Relaxed structures from a DFT study of HF adsorbed on β-Si3N4(0001) with 6.0 F and 6.0 NH per nm²

They can include metastable forms and reference structures, such as a clean host or a free molecule. Learned potentials proposed many of the starting structures, and made any amorphous part.

A slab (F10H28N60Si45), relaxed in r2SCAN+rVV10 with the first 60 atoms held:
143
Lattice="13.1581 0 0 -6.5791 11.3953 0 0 0 25" pbc="T T F"
H 10.907 0.976 5
H 6.859 1.361 5
H 1.971 1.461 5
H 4.328 4.775 5
H 0.28 5.159 5
H 8.55 5.26 5
H -2.251 8.573 5
H 6.859 8.957 5
H 1.971 9.058 5
H 4.546 1.866 5.36
H -0.657 2.727 5.36
H 9.268 3.005 5.359
H -2.033 5.664 5.36
H 5.922 6.525 5.36
H 2.689 6.803 5.359
H 4.546 9.463 5.36
H -0.657 10.323 5.36
H -3.89 10.602 5.359
N 8.772 0 6.197
Si 10.487 0.212 6.197
Si 7.731 1.379 6.197
Si 1.52 2.207 6.197
N -0.203 2.392 6.197
N 4.609 2.426 6.197
N 8.752 2.779 6.197
N 2.193 3.798 6.197
Si 3.908 4.011 6.197
Si 1.152 5.177 6.197
Si 8.099 6.006 6.197
N -1.97 6.225 6.197
N 6.376 6.191 6.197
N 2.173 6.577 6.197
N -4.386 7.597 6.197
Si -2.672 7.809 6.197
Si 7.731 8.975 6.197
Si 1.52 9.804 6.197
N -0.203 9.989 6.197
N 4.609 10.023 6.197
N -4.406 10.375 6.197
N 4.386 0 7.649
N 10.985 1.02 7.649
N 1.97 1.372 7.649
N 6.782 1.406 7.649
Si 5.059 1.591 7.649
Si -1.152 2.42 7.649
Si 9.251 3.586 7.649
N -2.193 3.799 7.649
N 4.406 4.818 7.649
N 0.203 5.205 7.649
N 8.549 5.171 7.649
Si -1.52 5.389 7.649
Si 5.427 6.218 7.649
Si 2.672 7.384 7.649
N 4.386 7.597 7.649
N -2.173 8.617 7.649
N 1.97 8.969 7.649
N 6.782 9.003 7.649
Si 5.059 9.188 7.649
Si -1.152 10.017 7.649
Si -3.908 11.183 7.649
N 8.77 -0.001 9.105
Si 10.487 0.201 9.092
Si 7.738 1.386 9.093
Si 1.511 2.211 9.093
N -0.218 2.386 9.103
N 4.622 2.417 9.103
N 8.755 2.795 9.103
N 2.194 3.798 9.103
Si 3.911 4 9.094
Si 1.161 5.184 9.092
Si 8.088 6.011 9.092
N -1.957 6.215 9.104
N 6.36 6.186 9.105
N 2.177 6.593 9.105
N -4.384 7.598 9.106
Si -2.667 7.8 9.093
Si 7.738 8.983 9.093
Si 1.507 9.807 9.093
N -0.22 9.981 9.102
N 4.62 10.011 9.105
N -4.402 10.39 9.105
N 10.95 1.026 10.536
N 1.993 1.399 10.537
N 6.794 1.381 10.538
N 4.374 4.821 10.54
N 0.216 5.17 10.535
N 8.574 5.199 10.536
N -2.198 8.622 10.545
N 1.978 8.992 10.542
N 6.793 8.967 10.538
Si 5.076 1.591 10.571
Si -1.163 2.404 10.567
Si 9.245 3.604 10.567
Si -1.499 5.38 10.564
Si 5.414 6.203 10.572
Si 2.661 7.401 10.574
Si 5.076 9.185 10.572
Si -1.16 10.011 10.57
Si -3.912 11.202 10.57
N 4.388 0.003 10.657
N -2.193 3.796 10.663
N 4.383 7.597 10.673
N -0.145 2.358 11.942
N 8.695 2.751 11.945
N 6.437 6.155 11.946
N -1.971 6.282 11.94
N 2.106 6.542 11.947
N 4.61 10.096 11.946
N -4.461 10.344 11.948
Si 10.464 0.23 11.982
Si 7.731 1.362 11.982
Si 1.541 2.22 11.982
N 4.601 2.487 11.951
Si 3.886 4.02 11.986
Si 1.148 5.147 11.982
Si 8.122 6.017 11.981
Si -2.695 7.805 11.97
Si 7.73 8.956 11.982
Si 1.538 9.823 11.984
N -0.149 9.989 11.954
N 8.772 0.006 12.134
N 2.192 3.798 12.135
N -4.385 7.599 12.132
H -0.561 10.479 12.743
H 4.579 1.935 12.803
H -0.613 2.584 12.81
H 9.135 3.035 12.811
H -1.946 5.758 12.806
H 5.969 6.381 12.815
H 2.547 6.825 12.814
H 4.627 9.57 12.811
H -4.1 10.717 12.819
F 10.928 1.073 13.253
F 6.777 1.341 13.255
F 2.022 1.399 13.258
F 4.346 4.871 13.254
F 0.184 5.127 13.252
F 8.624 5.204 13.256
F -2.214 8.581 13.299
F 6.777 8.935 13.259
F 2.045 8.998 13.251
H -2.253 10.096 13.973
F -2.227 11.028 14.066
